Relaxed surfaces of AgInTe2 (P-4m2)

Miller indices refer to the conventional cell with roughly a = 4.6 Å, c = 6.4 Å. A slab's termination, or an adsorbate's site, needn't be the most stable one. Unless it was free, the lattice is the bulk crystal's, which may come from another functional.

A (001) slab (4 Ag, 4 In and 8 Te atoms), relaxed in r2SCAN+rVV10:
16
Lattice="6.3881 0 0 0 6.3881 0 0 0 27.4974" pbc="T T F"
Ag 0 0 8.609
Te 4.548 1.84 8.767
Te 1.84 4.548 8.767
In 3.194 0 10.468
In 0 3.194 10.468
Te 1.505 1.505 12.168
Te 4.883 4.883 12.168
Ag 3.194 3.194 13.486
Ag 0 0 14.011
Te 4.699 1.689 15.329
Te 1.689 4.699 15.329
In 3.194 0 17.029
In 0 3.194 17.029
Te 1.354 1.354 18.731
Te 5.034 5.034 18.731
Ag 3.194 3.194 18.888

A (001) slab (2 Ag, 2 In and 4 Te atoms), relaxed in r2SCAN+rVV10 with the first 4 atoms held:
8
Lattice="4.5171 0 0 0 4.5171 0 0 0 25.905" pbc="T T F"
In 2.259 2.259 10.474
Te 0 2.259 12.156
Ag 0 0 13.749
Te 2.259 0 15.341
Ag 0 0 7.406
Te 2.259 0 8.671
In 2.259 2.259 17.1
Te 0 2.259 18.72

A (112) slab (7 Ag, 7 In and 14 Te atoms), relaxed in r2SCAN+rVV10:
28
Lattice="6.3881 0 0 0 9.1484 0 0 0 28.1809" pbc="T T F"
Te 4.713 4.634 6.777
Te 4.918 0.115 7.192
In 3.602 2.455 7.935
Ag 3.745 6.887 7.929
Ag 5.941 4.815 9.211
Te 1.526 6.856 9.528
In 0.031 0.071 9.56
Te 1.383 2.568 9.596
Ag 3.145 2.51 11.731
Te 4.711 0.216 11.816
Te 4.778 4.747 11.763
In 3.125 7.026 11.842
Te 1.553 2.458 14.015
Ag 6.285 0.227 14.09
In 6.384 4.801 14.09
Te 1.553 7.145 14.166
In 3.125 2.576 16.339
Te 4.711 0.238 16.365
Te 4.778 4.855 16.418
Ag 3.145 7.093 16.45
In 0.031 0.383 18.621
Te 1.383 7.035 18.585
Te 1.526 2.747 18.653
Ag 5.941 4.788 18.97
In 3.602 7.148 20.246
Ag 3.745 2.715 20.252
Te 4.918 0.339 20.988
Te 4.713 4.969 21.403

A (113) slab (14 Ag, 14 In and 28 Te atoms), relaxed in r2SCAN+rVV10 with the first 18 atoms held:
56
Lattice="12.0376 0 0 -3.39 12.3182 0 0 0 27.0155" pbc="T T F"
In 9.581 5.95 11.706
In 7.886 12.109 11.706
Te 0.154 5.012 12.193
Te -1.541 11.171 12.193
Ag 3.563 0.98 12.607
Ag 1.868 7.14 12.607
Te 6.124 0.029 13.02
Te 4.429 6.188 13.02
In 7.886 2.17 13.508
In 6.191 8.329 13.508
Te 10.496 1.232 13.995
Te 8.801 7.391 13.995
Ag 0.173 3.36 14.409
Ag -1.522 9.519 14.409
Te 2.734 2.409 14.822
Te 1.039 8.568 14.822
In 4.496 4.55 15.31
In 2.801 10.709 15.31
Te -0.545 11.018 7.594
Te 0.922 5.221 7.657
Te 6.988 0.143 8.007
Te 5.353 6.472 8.161
Ag 0.721 0.006 8.336
In 4.452 0.653 8.79
In 2.766 6.877 8.822
Te 9.602 7.372 9.306
Te 11.003 1.545 9.497
Ag 8.16 1.884 9.618
Ag 6.977 8.057 9.637
In 0.901 3.597 9.865
In -0.799 9.505 10.009
Te 3.58 2.718 10.422
Ag 5.185 5.125 10.531
Te 1.945 8.952 10.507
Ag 3.57 11.355 10.532
Te 6.035 10.036 11.229
Te 7.665 3.903 11.294
Te 7.177 3.754 15.74
Te 5.463 9.885 15.772
Ag 8.642 6.102 16.483
Te -2.431 11.06 16.549
Ag 6.942 12.254 16.479
Te -0.811 4.827 16.553
In 1.217 6.773 17.02
In 2.87 0.798 17.138
Ag 7.857 1.782 17.416
Ag 5.612 7.703 17.361
Te 5.573 0.019 17.534
Te 3.72 5.771 17.705
In -2.235 8.8 18.145
In -0.33 2.673 18.265
Ag 1.342 10.137 18.661
Te 7.801 7.151 18.865
Te 9.785 0.906 18.996
Te 2.119 2.199 19.377
Te 0.132 7.947 19.388
